Relaxed point defects in Na2MoTe4O12 (C2/c)

Each is one defect in a periodic cell, named by the atoms that it adds and removes. Nearby atoms may have rearranged, and its site needn't be the most stable one. Unless it was free, the lattice is the bulk crystal's, which may come from another functional.

Mo in place of one O atom (Mo7Na12O71Te24, charge +5, atomic moments summing to 0.7 μB), loosely relaxed in r2SCAN:
114
Lattice="-2.8698 0 10.953 8.679 -8.7125 -0.0543 8.679 8.7125 -0.0543" pbc="T T T"
Te 15.599 1.227 -0.04
Te 5.66 -4.595 0.522
O 12.654 -2.455 0.641
Te 14.47 -1.997 0.679
O 4.112 0.579 0.703
Te 5.984 1.124 0.729
O 12.6 3.453 0.698
O 11.243 0.138 0.811
O 2.551 -2.737 0.901
Te 9.984 1.628 0.855
Te 10.12 -4.24 1.093
Te 1.321 -1.232 1.068
O 2.672 2.913 1.131
O 8.462 0.64 1.263
O 8.502 6.487 1.417
O 8.585 -5.16 1.509
O 8.711 -2.085 1.507
O 8.642 3.745 1.493
O 8.289 -7.832 1.579
O 6.282 -6.398 1.571
O 6.307 -0.549 1.715
O 6.279 5.158 1.749
Na 12.89 1.335 2.248
Na 4.274 -1.414 2.441
O 5.163 -3.549 2.467
Mo 7.963 -0.984 2.593
O 13.844 -0.899 2.641
O 10.531 2.002 2.623
Na 4.389 4.18 2.596
Na 11.57 -1.573 2.67
O 5.314 1.979 2.672
Na 11.493 4.319 2.68
Mo 8.01 4.822 2.71
O 10.765 -3.79 2.793
O 2.02 -0.806 2.76
Mo 7.945 -6.639 2.943
Na 2.958 1.342 3.11
O 9.66 -0.524 3.512
O 9.608 5.192 3.643
O 9.547 -6.478 3.789
O 7.206 -5.018 3.769
O 7.243 -2.056 3.768
O 7.563 0.733 3.92
O 7.274 3.732 3.858
O 7.428 6.536 3.895
O 7.079 -7.671 4.015
O 4.446 -5.483 4.166
Te 5.728 -3.937 4.181
Te 14.542 -1.356 4.319
O 4.847 0.04 4.442
Te 5.966 1.628 4.397
O 3.308 -2.519 4.541
O 11.802 0.759 4.527
Te 9.823 1.126 4.473
O 4.719 5.777 4.487
Te 1.576 -1.848 4.733
O 3.306 3.284 4.684
Te 10.262 -4.711 4.839
Te 12.875 1.96 5.581
O 11.3 -3.447 6.115
O 2.643 -0.45 6.064
Te 4.447 4.652 6.143
Te 4.452 -1.001 6.162
O 9.726 0.03 6.187
Te 8.601 -1.552 6.368
O 11.504 2.798 6.446
O 1.237 -2.925 6.468
Te 0.188 1.223 6.528
O 1.309 2.841 6.532
Te 8.666 4.313 6.46
O 7.058 -0.638 6.797
O 7.14 5.353 6.788
O 7.098 -3.885 6.872
O 7.195 2.146 6.955
O 4.876 0.619 7.154
O 4.848 6.31 7.219
O 7.075 8.254 7.297
O 6.305 -6.546 7.525
O 12.817 0.387 7.599
Na 2.934 -4.127 8.002
Na 11.524 -1.508 8.032
O 9.267 -1.997 8.056
O 3.732 -1.884 8.116
Mo 6.554 1.018 8.107
Na 3.001 1.582 8.081
O 3.783 3.797 8.114
Mo 6.673 -4.874 8.224
O 9.223 3.878 8.199
Mo 6.409 6.647 8.224
Mo 14.38 0.42 8.302
O 0.746 0.851 8.264
Na 10.236 1.654 8.33
Na 10.164 -4.239 8.441
Na 1.456 -1.355 8.35
O 5.357 -4.112 9.042
O 8.193 0.652 9.02
O 8.126 6.462 9.104
O 8.106 -5.041 9.308
O 6.046 -0.727 9.325
O 5.788 2.041 9.297
O 5.998 5.017 9.344
O 5.657 7.696 9.659
Te 4.467 -1.535 9.803
Te 4.424 4.128 9.847
O 5.627 -7.074 9.926
O 10.502 -0.35 9.944
O 3.265 5.688 9.946
O 3.358 0.054 9.98
O 11.821 2.707 9.987
O 1.767 -3.354 10.115
Te 8.75 -0.964 10.068
Te 8.597 4.814 10.135
O 1.885 2.636 10.165
Te 0.229 1.858 10.448

Mo in place of one O atom (Mo7Na12O71Te24, charge +7, atomic moments summing to 0.9 μB), loosely relaxed in r2SCAN:
114
Lattice="-2.8698 0 10.953 8.679 -8.7125 -0.0543 8.679 8.7125 -0.0543" pbc="T T T"
O 12.704 -2.223 0.524
Te 5.579 -4.635 0.614
O 4.161 0.626 0.743
O 12.517 3.402 0.748
Te 14.545 -1.939 0.791
Te 6.054 1.096 0.842
O 11.089 5.872 0.795
O 11.242 0.165 0.861
Te 9.955 1.648 0.891
Te 9.995 -4.342 1.046
Te 1.197 -1.291 0.959
O 2.704 2.955 1.112
O 8.466 0.632 1.349
O 14.788 2.027 1.322
O 8.387 6.399 1.319
O 8.546 -5.418 1.391
O 8.678 -2.094 1.534
O 8.561 3.675 1.52
O 8.367 -8.151 1.664
O 6.295 -0.562 1.839
O 6.195 5.146 1.785
Na 12.868 1.271 2.408
O 5.102 -3.606 2.498
Na 4.236 -1.449 2.476
O 10.545 2.032 2.632
Na 4.304 4.125 2.612
Na 11.496 -1.643 2.677
Mo 7.967 -1.021 2.672
O 13.804 -1.021 2.662
O 1.934 -0.931 2.652
O 5.358 1.995 2.698
Na 11.513 4.25 2.728
Mo 7.928 4.789 2.687
Mo 7.933 -6.904 2.801
O 10.609 -3.856 2.758
Na 2.941 1.301 3.014
O 7.207 -5.107 3.57
O 9.648 -0.519 3.573
O 9.622 5.198 3.554
O 9.487 -6.669 3.755
O 7.282 -2.124 3.832
O 6.916 -7.771 3.907
O 7.275 3.734 3.89
O 7.426 6.516 3.871
O 7.518 0.693 4.014
O 4.478 -5.546 4.223
Te 5.836 -4.048 4.169
Te 14.525 -1.399 4.361
Te 5.939 1.63 4.443
Te 1.381 -1.88 4.55
O 4.753 0.084 4.456
Te 9.798 1.167 4.483
O 3.239 3.186 4.545
O 4.734 5.709 4.479
O 3.21 -2.251 4.646
O 11.772 0.756 4.572
Te 10.208 -4.836 4.737
Te 12.796 1.973 5.667
O 11.222 -3.527 6.024
O 2.517 -0.027 6.131
Te 4.377 4.631 6.142
Te 4.307 -0.883 6.163
O 9.697 0.198 6.239
O 9.824 5.85 6.288
Te 8.664 -1.448 6.444
O 11.363 2.874 6.351
Te 8.722 4.289 6.417
Te 0.78 0.892 6.468
O 1.356 2.69 6.516
O 7.131 5.277 6.717
O 7.446 -3.735 6.795
O 7.073 -0.608 6.883
O 7.198 2.213 7.006
O 4.88 0.698 7.154
O 4.833 6.242 7.178
O 6.575 -6.462 7.285
O 6.923 8.164 7.344
Mo 6.896 -4.799 8.049
Na 2.988 -4.136 8.019
O 3.682 -1.814 8.142
O 9.448 -1.753 8.137
Na 11.738 -1.332 8.075
O 12.807 0.829 8.085
Mo 6.539 1.072 8.13
Na 10.083 1.735 8.084
O 3.736 3.878 8.157
O 9.28 3.937 8.163
Mo 6.493 6.488 8.157
O 0.878 0.716 8.283
Mo 5.923 -7.983 8.449
Na 10.192 -4.09 8.373
Na 3.167 1.626 8.352
O 5.455 -4.163 8.764
Na 1.499 -1.375 8.885
O 8.181 0.791 9.096
O 8.149 6.298 9.057
O 8.203 -4.955 9.278
O 5.71 2.056 9.311
O 6.088 -0.692 9.371
O 5.993 5.027 9.383
O 5.711 7.72 9.364
Te 4.531 -1.57 9.807
O 11.586 2.773 9.821
O 6.236 -7.143 9.907
Te 4.366 4.194 9.884
O 10.562 0.096 9.999
O 3.321 5.815 10.015
Te 8.766 -0.821 10.112
O 3.396 -0.034 10.107
O 2.014 2.733 10.197
Te 8.583 4.695 10.175
O 1.743 -3.383 10.254
Te 12.183 1.142 10.543
Te 0.365 1.944 10.454

Mo in place of one O atom (Mo7Na12O71Te24, charge -1, atomic moments summing to 0.9 μB), loosely relaxed in r2SCAN:
114
Lattice="-2.8698 0 10.953 8.679 -8.7125 -0.0543 8.679 8.7125 -0.0543" pbc="T T T"
Te 14.404 -1.891 0.641
O 12.728 3.455 0.573
O 4.05 0.524 0.719
Te 5.814 -4.634 0.761
O 12.665 -2.579 0.779
Te 5.877 0.995 0.802
O 11.306 -5.76 0.924
O 2.62 -2.765 0.919
Te 10.143 -4.201 0.981
Te 1.395 -1.245 1.025
O 11.182 -0.042 0.964
Te 10.055 1.562 1.04
O 8.568 -5.125 1.305
O 8.555 6.525 1.414
O 8.701 -7.825 1.504
O 8.533 -2.177 1.481
O 8.752 3.758 1.482
O 8.533 0.658 1.59
O 6.32 -6.307 1.662
O 6.265 -0.611 1.747
O 6.348 5.16 1.656
Na 13.093 1.346 2.494
Na 4.382 4.192 2.498
Na 4.36 -1.591 2.619
O 13.83 -0.909 2.586
Mo 7.986 4.82 2.638
Mo 7.994 -6.737 2.662
O 5.119 -3.881 2.726
O 10.743 -3.83 2.715
O 2.074 -0.843 2.727
O 5.211 1.954 2.74
O 10.851 2.049 2.654
Na 11.519 4.278 2.749
Na 11.582 -1.649 2.823
Mo 8.015 -1.114 2.769
Na 2.896 1.361 2.871
O 9.614 -6.374 3.63
O 9.598 5.206 3.644
O 7.221 -7.839 3.746
O 9.56 -0.965 3.656
O 7.266 3.702 3.756
O 7.453 -5.054 3.883
O 7.103 -2.155 3.857
O 7.371 6.476 3.866
O 7.411 0.587 4.044
Te 14.53 -1.322 4.295
O 4.869 -5.945 4.424
Te 5.865 -4.264 4.415
Te 5.887 1.533 4.444
O 4.641 5.834 4.44
O 4.678 0.009 4.514
O 3.25 -2.533 4.612
Te 10.071 -4.742 4.698
Te 1.491 -1.889 4.742
O 3.178 3.329 4.739
O 12.012 0.527 4.809
Te 10.135 1.12 4.833
O 10.424 2.59 5.974
Te 13.194 1.702 6.127
Te 4.279 4.734 6.129
O 11.194 -3.343 6.173
Te 4.394 -1.114 6.197
O 2.607 -0.56 6.239
O 9.629 -5.714 6.404
O 9.802 -0.036 6.447
Te 8.6 4.196 6.405
O 9.835 5.721 6.361
Te 8.651 -1.645 6.494
Te 0.021 1.242 6.556
O 7.252 7.748 6.587
O 7.033 5.106 6.935
O 7.443 -3.714 7.014
O 7.084 -0.794 6.982
O 7.328 1.94 7.044
O 5.06 -4.817 7.187
O 4.9 0.518 7.213
O 4.795 6.371 7.19
Mo 6.369 -8.182 7.621
Na 2.903 -4.202 7.981
Mo 6.467 6.73 8.02
Na 11.567 -1.308 8.053
O 3.772 3.814 8.126
O 9.254 3.853 8.137
Mo 6.515 -4.611 8.206
O 3.823 -1.992 8.179
O 9.327 -1.995 8.211
O 0.883 0.915 8.248
Mo 6.536 0.907 8.199
Na 3.07 1.571 8.175
Na 9.93 1.616 8.174
Na 10.1 -4.26 8.317
Na 1.51 -1.346 8.329
O 12.073 0.897 8.427
O 5.864 -6.584 8.989
O 8.093 6.513 9.04
O 8.123 -5.289 9.094
O 8.18 0.545 9.199
O 5.816 8.17 9.198
O 5.796 2.045 9.276
O 5.972 -3.523 9.44
O 5.98 -0.686 9.53
O 5.881 5.279 9.466
Te 4.42 -1.607 9.925
Te 12.995 1.449 9.909
Te 4.379 4.27 9.851
O 3.143 5.759 9.899
O 3.445 -5.547 9.951
O 1.79 -3.168 10.009
O 3.315 -0.008 9.988
O 1.86 2.623 10.11
Te 8.732 4.892 10.089
Te 8.639 -1.087 10.21
Te 0.166 1.873 10.191
O 10.426 -0.512 10.252

Mo in place of one O atom (Mo7Na12O71Te24, charge -3, atomic moments summing to 0.9 μB), loosely relaxed in r2SCAN:
114
Lattice="-2.8698 0 10.953 8.679 -8.7125 -0.0543 8.679 8.7125 -0.0543" pbc="T T T"
O 12.762 3.443 0.638
Te 14.398 -1.844 0.68
O 4.012 0.538 0.716
Te 5.832 -4.6 0.789
O 12.663 -2.531 0.838
Te 5.846 0.986 0.755
O 11.3 -5.693 0.918
Te 10.095 -4.127 1.017
O 2.623 -2.759 0.952
Te 1.401 -1.225 1.01
O 11.124 -0.039 0.956
Te 9.969 1.564 0.969
O 8.572 -5.112 1.354
O 8.708 3.785 1.382
O 8.554 6.539 1.36
O 8.71 -7.801 1.524
O 8.442 -2.228 1.497
O 8.452 0.643 1.509
O 6.331 -6.321 1.696
O 6.193 -0.617 1.713
O 6.342 5.197 1.67
Na 4.348 4.256 2.539
O 5.215 -3.698 2.63
Na 4.318 -1.558 2.598
Na 12.963 1.342 2.587
O 10.695 2.126 2.568
Mo 8.006 4.821 2.605
Mo 7.958 -6.747 2.703
O 10.721 -3.754 2.737
O 13.909 -0.881 2.663
O 2.045 -0.834 2.732
O 5.159 2.01 2.698
Mo 7.912 -1.116 2.764
Na 2.855 1.394 2.839
Na 11.623 4.206 2.77
Na 11.561 -1.52 2.991
O 9.43 -0.923 3.646
O 9.663 5.178 3.564
O 9.595 -6.378 3.654
O 7.305 3.688 3.715
O 7.269 -7.912 3.788
O 7.48 6.453 3.829
O 7.371 -5.123 3.926
O 7.03 -2.089 3.908
O 7.3 0.615 3.98
O 13.275 2.967 4.148
Te 14.655 -1.331 4.342
Te 5.735 -4.308 4.375
O 11.707 0.347 4.443
Te 5.809 1.584 4.404
O 4.733 5.834 4.423
O 4.586 0.066 4.491
O 3.273 -2.499 4.586
Te 10.117 -4.763 4.717
Te 1.484 -1.933 4.707
O 3.202 3.319 4.65
Te 10.094 1.167 4.793
O 10.547 2.553 6.024
O 11.227 -3.328 6.122
Te 13.551 1.184 6.133
Te 4.374 -1.106 6.154
O 2.585 -0.583 6.245
Te 4.35 4.837 6.154
O 9.897 5.64 6.313
O 9.776 -5.762 6.436
O 9.74 -0.03 6.432
Te 8.653 4.129 6.419
Te 8.642 -1.629 6.481
Te 0.147 1.184 6.52
O 7.534 7.839 6.76
O 7.418 -3.778 7.025
O 7.056 -0.811 6.99
O 7.316 1.93 7.038
O 7.113 5.105 6.96
O 4.82 6.474 7.073
O 4.875 0.522 7.194
O 5.03 -4.887 7.277
Mo 6.528 -8.211 7.781
Na 2.923 -4.343 7.907
Na 11.599 -1.285 8.035
O 3.827 -2.03 8.146
Mo 6.543 6.704 8.116
Mo 6.475 -4.635 8.229
O 9.328 -1.99 8.197
Mo 6.511 0.892 8.178
Na 3.061 1.618 8.168
Na 9.948 1.573 8.158
O 9.295 3.826 8.156
O 3.761 3.88 8.153
Na 10.095 -4.237 8.269
Na 1.534 -1.374 8.3
O 0.902 0.858 8.252
O 12.043 0.888 8.51
O 5.957 -6.613 9.112
O 8.174 -5.246 9.105
O 8.244 6.522 9.116
O 8.153 0.538 9.196
O 5.754 2.03 9.249
O 5.8 8.077 9.283
O 5.961 -3.503 9.455
O 5.954 -0.692 9.522
O 5.906 5.255 9.486
O 11.841 -2.895 9.876
Te 4.407 -1.644 9.896
Te 12.995 1.456 9.948
Te 4.366 4.301 9.879
O 3.48 -5.543 9.96
O 3.281 -0.038 9.959
O 1.849 -3.21 10.093
O 1.87 2.62 10.117
Te 8.759 4.9 10.132
Te 8.622 -1.081 10.225
Te 0.141 1.942 10.213
O 10.398 -0.493 10.273

Mo in place of one Na atom (Mo7Na11O72Te24, charge +5), loosely relaxed in r2SCAN:
114
Lattice="-2.8698 0 10.953 8.679 -8.7125 -0.0543 8.679 8.7125 -0.0543" pbc="T T T"
Te 5.789 0.941 0.603
Te 5.855 -4.708 0.687
O 12.716 -2.406 0.747
Te 14.48 -1.781 0.657
O 12.714 3.489 0.661
O 11.278 0.064 0.924
Te 1.425 -1.151 0.987
Te 10.108 1.628 0.983
Te 9.878 -3.788 1.113
O 2.693 -2.62 1.097
O 4.078 0.338 1.199
O 8.639 -7.816 1.278
O 8.842 -2.148 1.426
O 8.559 0.699 1.399
O 2.71 2.511 1.437
O 8.564 -5.024 1.451
O 8.773 3.879 1.49
O 6.454 -0.725 1.562
O 6.317 -6.378 1.656
O 6.437 5.313 1.71
O 8.721 6.706 1.743
Mo 7.96 -6.838 2.547
Na 13.065 1.296 2.509
Na 4.396 4.525 2.504
Na 4.468 -1.64 2.59
Mo 8.011 -0.942 2.647
O 2.137 -0.195 2.619
O 5.052 2.254 2.611
O 5.325 -3.878 2.725
O 13.915 -0.976 2.695
O 10.766 2.035 2.695
Mo 7.988 4.812 2.713
O 10.752 -3.701 2.768
Mo 3.057 1.465 2.769
Na 11.606 -1.444 2.933
Na 11.64 4.229 2.929
O 1.113 2.036 3.484
O 9.552 -0.513 3.635
O 7.353 -7.991 3.672
O 7.353 -2.097 3.724
O 7.217 3.597 3.712
O 7.212 0.618 3.789
O 9.606 5.059 3.784
O 7.55 -5.288 3.932
O 4.344 0.404 4.109
O 7.456 6.383 4.09
O 3.214 2.87 4.225
Te 5.818 1.706 4.3
O 4.774 -5.855 4.449
Te 6.002 -4.358 4.404
Te 14.588 -1.378 4.4
Te 10.204 -4.971 4.629
O 11.891 0.459 4.626
O 4.78 5.76 4.585
O 3.178 -2.49 4.723
Te 10.14 1.153 4.685
Te 1.367 -2.027 4.839
O 11.307 -3.807 5.919
Te 13.001 1.811 6.092
O 11.237 2.499 6.096
Te 4.213 -0.996 6.265
O 2.441 -0.434 6.347
O 1.204 2.585 6.32
Te 4.513 4.7 6.314
O 9.741 0.077 6.369
Te -0.152 1.176 6.413
Te 8.609 -1.506 6.465
O 9.681 5.772 6.463
Te 8.495 4.139 6.574
O 7.086 -6.497 6.769
O 7.026 -0.678 6.94
O 7.195 2.125 7.047
O 6.962 5.092 6.991
O 7.294 -3.794 7.073
O 7.103 7.862 7.074
O 4.874 -5.213 7.173
O 4.805 0.629 7.197
O 4.747 6.325 7.273
Na 2.856 -4.282 7.984
O 3.831 -2.019 8.009
Na 2.865 1.609 7.961
Mo 6.454 -4.854 8.146
O 9.34 -1.937 8.133
Na 11.611 -1.248 8.114
O 12.379 0.978 8.08
Na 10.095 -4.151 8.219
O 0.456 0.844 8.229
Mo 6.497 0.993 8.179
O 3.736 3.864 8.181
Na 10.078 1.574 8.328
O 9.213 3.819 8.269
Mo 6.475 6.775 8.282
Na 1.423 -1.39 8.381
O 8.242 -5.287 9.093
O 8.115 0.614 9.16
O 8.102 6.509 9.207
O 6.029 -6.582 9.317
O 5.735 2.042 9.324
O 5.83 -3.774 9.353
O 5.664 7.852 9.377
O 5.889 -0.676 9.463
O 5.945 5.12 9.521
Te 4.399 -1.661 9.816
Te 13.087 1.348 9.778
O 3.333 -5.732 9.92
O 3.07 -0.166 9.914
Te -0.067 1.749 9.912
Te 4.377 4.245 9.926
O 3.229 5.813 9.982
O 1.829 -3.212 10.098
O 10.495 -0.376 10.101
Te 8.731 -0.999 10.178
O 1.751 2.186 10.167
Te 8.768 4.87 10.288

Mo in place of one Na atom (Mo7Na11O72Te24, charge +4, atomic moments summing to 0.9 μB), loosely relaxed in r2SCAN:
114
Lattice="-2.8698 0 10.953 8.679 -8.7125 -0.0543 8.679 8.7125 -0.0543" pbc="T T T"
Te 5.825 0.943 0.614
Te 5.853 -4.696 0.726
O 12.707 -2.42 0.749
Te 14.469 -1.794 0.66
O 12.696 3.533 0.667
O 11.275 0.068 0.906
Te 1.413 -1.134 0.974
Te 10.103 1.627 0.97
Te 9.904 -3.913 1.101
O 2.692 -2.601 1.085
O 4.079 0.367 1.15
O 2.543 2.568 1.237
O 8.566 -7.812 1.284
O 8.904 -2.165 1.435
O 8.562 0.689 1.398
O 8.462 -4.986 1.469
O 8.778 3.88 1.487
O 6.458 -0.733 1.592
O 6.271 -6.354 1.69
O 6.431 5.309 1.701
O 8.72 6.713 1.743
Na 13.055 1.298 2.536
Mo 7.938 -6.835 2.577
Na 4.442 -1.628 2.56
Mo 8.053 -0.994 2.61
O 2.121 -0.172 2.567
Na 4.444 4.488 2.552
O 5.312 -3.855 2.744
O 13.9 -0.976 2.686
Mo 3.053 1.516 2.669
O 10.766 2.038 2.678
O 5.025 2.115 2.706
Mo 8 4.823 2.713
O 10.758 -3.745 2.756
Na 11.594 -1.48 2.881
Na 11.623 4.253 2.932
O 9.737 -6.619 3.382
O 9.58 -0.53 3.625
O 7.305 -7.988 3.691
O 7.389 -2.123 3.713
O 7.221 3.629 3.71
O 7.256 0.6 3.827
O 9.601 5.083 3.786
O 7.518 -5.283 3.972
O 7.445 6.407 4.08
O 3.21 2.875 4.182
Te 5.986 -4.332 4.427
Te 14.577 -1.363 4.395
O 4.447 0.228 4.362
Te 5.839 1.61 4.402
O 4.752 -5.821 4.476
Te 10.2 -4.98 4.615
O 3.179 -2.444 4.622
O 11.897 0.462 4.617
O 4.781 5.76 4.573
Te 10.141 1.133 4.67
Te 1.373 -1.976 4.824
O 11.31 -3.802 5.904
Te 4.248 -0.986 6.146
Te 12.998 1.83 6.118
O 11.235 2.505 6.109
O 2.453 -0.473 6.284
O 1.231 2.587 6.315
Te 4.509 4.702 6.298
Te 8.625 -1.523 6.446
O 9.759 0.058 6.355
O 9.702 5.794 6.441
Te -0.118 1.171 6.481
Te 8.515 4.166 6.552
O 7.108 -6.513 6.847
O 7.046 -0.685 6.903
O 7.212 2.103 7.038
O 6.975 5.106 6.981
O 7.337 -3.827 7.104
O 4.828 0.625 7.139
O 7.093 7.872 7.066
O 4.89 -5.214 7.199
O 4.739 6.324 7.259
Na 2.874 -4.248 8.008
Na 2.885 1.582 7.976
O 3.788 -2.013 8.055
O 9.345 -1.946 8.122
Na 11.615 -1.242 8.12
O 12.364 1.003 8.09
Mo 6.483 -4.877 8.179
Na 10.069 -4.183 8.183
Mo 6.486 0.974 8.162
O 9.228 3.836 8.244
O 3.727 3.859 8.169
O 0.532 0.867 8.256
Na 10.06 1.589 8.309
Mo 6.467 6.785 8.276
Na 1.447 -1.381 8.381
O 8.118 0.604 9.142
O 8.241 -5.285 9.181
O 8.082 6.535 9.206
O 5.719 2.029 9.299
O 6.006 -6.574 9.373
O 5.849 -3.78 9.368
O 5.9 -0.685 9.422
O 5.625 7.855 9.354
O 5.933 5.122 9.505
Te 4.408 -1.674 9.798
Te 13.062 1.355 9.8
O 3.102 -0.142 9.939
Te 4.366 4.244 9.912
O 3.32 -5.718 9.953
Te -0.028 1.769 10.04
O 3.214 5.805 9.976
O 1.812 -3.166 10.081
O 10.484 -0.38 10.088
Te 8.721 -1.001 10.159
O 1.801 2.222 10.215
Te 8.774 4.894 10.291

Mo in place of one Te atom (Mo7Na12O72Te23, charge +2), loosely relaxed in r2SCAN:
114
Lattice="-2.8698 0 10.953 8.679 -8.7125 -0.0543 8.679 8.7125 -0.0543" pbc="T T T"
O 4.071 0.818 0.324
Te 14.455 -1.849 0.642
O 11.171 -5.861 0.724
Te 5.756 -4.814 0.717
O 12.69 -2.483 0.727
Te 5.997 1.012 0.731
O 12.665 3.288 0.731
O 11.142 0.013 0.898
O 11.245 5.855 0.895
Te 10.019 -4.226 0.985
Te 1.385 -1.296 1.018
Te 9.993 1.582 0.965
O 8.51 -5.156 1.423
O 8.392 0.676 1.36
O 8.526 6.501 1.41
O 8.679 3.741 1.548
O 8.62 -7.911 1.596
O 8.641 -2.083 1.563
O 6.204 -0.6 1.714
O 6.314 5.223 1.706
O 6.295 -6.433 1.768
Na 12.967 1.323 2.427
O 13.874 -0.857 2.63
O 5.177 1.901 2.605
Mo 7.918 -6.818 2.743
O 10.761 -3.913 2.676
O 5.149 -3.832 2.709
Na 4.339 -1.661 2.686
Mo 7.964 -0.984 2.732
O 2.085 -0.888 2.709
O 10.638 1.964 2.679
Na 4.428 4.275 2.666
Mo 7.946 4.848 2.675
Na 11.584 -1.605 2.816
Na 2.843 1.329 2.838
Na 11.518 4.204 2.769
O 9.585 -0.608 3.645
O 9.604 -6.449 3.665
O 9.607 5.225 3.653
O 7.164 -2.047 3.826
O 7.193 3.78 3.818
O 7.372 0.689 3.914
O 7.421 6.534 3.932
O 7.26 -7.877 3.957
O 7.389 -5.113 3.955
Te 14.558 -1.266 4.328
O 4.637 -5.821 4.448
Te 5.819 -4.255 4.403
Te 5.805 1.56 4.363
O 4.641 0.015 4.469
O 4.698 5.886 4.462
O 11.889 0.467 4.617
O 3.261 3.226 4.64
Te 10.187 -4.861 4.68
O 3.211 -2.435 4.709
Te 1.416 -1.879 4.731
Te 10.091 1.052 4.708
O 11.298 -3.367 6.148
Te 12.947 1.796 6.052
Te 4.31 -1.058 6.2
O 11.181 2.434 6.155
Te 4.422 4.824 6.185
Te 8.64 -1.624 6.446
O 2.559 -0.403 6.352
O 9.812 -0.056 6.367
O 9.777 5.779 6.373
O 1.169 2.785 6.527
Te 8.607 4.209 6.453
Te -0.044 1.271 6.685
O 7.091 -6.508 6.917
O 7.098 -0.717 6.868
O 7.071 5.14 6.89
O 7.204 -3.801 7.047
O 7.253 2.05 6.999
O 7.323 7.913 7.068
O 4.805 -5.224 7.163
O 4.915 0.569 7.183
O 4.904 6.438 7.198
Na 3.062 1.658 7.807
Na 11.621 -1.311 8.007
Mo 6.373 -4.878 8.12
Na 2.865 -4.241 8.064
Na 10.213 -4.116 8.144
Mo 6.55 0.95 8.145
O 12.407 0.899 8.102
O 3.842 3.853 8.14
O 3.77 -2.049 8.189
O 9.316 -2.005 8.152
O 9.276 3.81 8.157
Mo 6.564 6.797 8.178
Na 10.131 1.586 8.345
Na 1.502 -1.367 8.425
O 0.502 1.031 8.569
O 8.171 -5.26 9.106
O 8.197 0.572 9.111
O 8.207 6.406 9.133
O 5.821 2.001 9.318
O 5.806 7.864 9.312
O 5.984 -6.543 9.374
O 5.797 -3.806 9.358
O 6.035 -0.768 9.395
O 6.029 5.144 9.428
Te 13.107 1.286 9.802
Te 4.49 -1.647 9.871
Te 4.469 4.267 9.865
O 3.28 5.81 9.924
O 3.246 -5.871 9.959
O 3.378 -0.028 9.98
O 1.962 3.03 10.007
Te 8.693 -1.042 10.144
O 10.47 -0.432 10.121
Mo 0.448 2.242 10.119
O 1.807 -3.377 10.158
Te 8.695 4.773 10.158

Mo in place of one Te atom (Mo7Na12O72Te23, charge +1, atomic moments summing to 0.9 μB), loosely relaxed in r2SCAN:
114
Lattice="-2.8698 0 10.953 8.679 -8.7125 -0.0543 8.679 8.7125 -0.0543" pbc="T T T"
O 4.061 0.725 0.398
Te 14.453 -1.86 0.632
Te 5.762 -4.805 0.718
O 12.693 -2.499 0.722
Te 5.938 0.976 0.718
O 12.667 3.307 0.732
O 11.151 -5.887 0.752
Te 10.027 -4.272 0.944
O 11.167 0.01 0.9
O 11.249 5.859 0.894
Te 1.394 -1.286 1.021
Te 10.011 1.581 0.974
O 8.496 -5.17 1.406
O 8.431 0.677 1.394
O 8.534 6.512 1.411
O 8.621 -7.923 1.59
O 8.627 -2.067 1.561
O 8.689 3.753 1.552
O 6.209 -0.607 1.737
O 6.32 5.221 1.705
O 6.289 -6.429 1.758
Na 12.98 1.331 2.461
O 10.745 -3.92 2.647
O 13.87 -0.864 2.614
O 5.183 1.931 2.635
Na 4.414 4.264 2.643
Mo 7.919 -6.817 2.726
O 5.156 -3.829 2.719
Na 4.346 -1.648 2.689
Mo 7.967 -0.979 2.739
O 2.09 -0.884 2.714
O 10.671 1.978 2.678
Mo 7.952 4.857 2.677
Na 11.571 -1.615 2.803
Na 2.86 1.344 2.791
Na 11.531 4.214 2.785
O 9.601 -6.453 3.656
O 9.591 -0.615 3.655
O 9.611 5.239 3.657
O 7.175 -2.046 3.845
O 7.211 3.793 3.831
O 7.231 -7.872 3.926
O 7.404 -5.107 3.939
O 7.376 0.696 3.934
O 7.413 6.547 3.928
Te 14.544 -1.262 4.318
Te 5.839 -4.249 4.411
Te 5.81 1.57 4.378
O 4.668 -5.814 4.473
O 4.645 0.022 4.476
O 4.69 5.884 4.453
O 11.911 0.432 4.596
O 3.251 3.237 4.634
Te 10.175 -4.852 4.652
O 3.214 -2.435 4.713
Te 1.424 -1.868 4.738
Te 10.142 1.039 4.713
O 11.288 -3.359 6.148
Te 13.004 1.836 6.116
Te 4.315 -1.054 6.205
O 11.213 2.423 6.168
Te 4.406 4.819 6.173
O 2.561 -0.399 6.338
Te 8.643 -1.616 6.444
O 9.83 -0.062 6.38
O 9.773 5.789 6.376
O 1.148 2.811 6.504
Te 8.619 4.209 6.456
Te -0.078 1.298 6.655
O 7.048 -6.47 6.846
O 7.105 -0.701 6.865
O 7.074 5.122 6.893
O 7.259 2.054 7.023
O 7.185 -3.735 7.058
O 7.289 7.896 7.05
O 4.824 -5.235 7.191
O 4.911 0.574 7.194
O 4.895 6.425 7.194
Na 3.021 1.648 7.787
Na 11.614 -1.309 7.992
Na 2.9 -4.245 8.071
Na 10.186 -4.13 8.142
O 12.416 0.893 8.124
O 3.838 3.839 8.125
Mo 6.448 -4.837 8.173
O 3.754 -2.033 8.173
O 9.309 -2.006 8.154
Mo 6.547 0.947 8.157
O 9.293 3.81 8.158
Mo 6.556 6.785 8.175
Na 10.138 1.583 8.34
Na 1.493 -1.309 8.452
O 0.46 1.008 8.5
O 8.107 -5.19 9.108
O 8.2 0.568 9.12
O 8.204 6.401 9.127
O 5.821 1.998 9.334
O 5.804 7.849 9.318
O 5.99 -6.548 9.392
O 5.7 -3.77 9.352
O 6.038 -0.783 9.387
O 6.02 5.125 9.424
Te 13.114 1.292 9.821
Te 4.495 -1.676 9.859
Te 4.46 4.244 9.854
O 3.272 5.791 9.918
O 3.243 -5.869 9.968
O 3.375 -0.053 9.976
O 1.975 2.951 9.962
Te 8.692 -1.048 10.146
O 10.473 -0.447 10.117
Mo 0.442 2.214 10.113
O 1.812 -3.369 10.158
Te 8.703 4.776 10.159
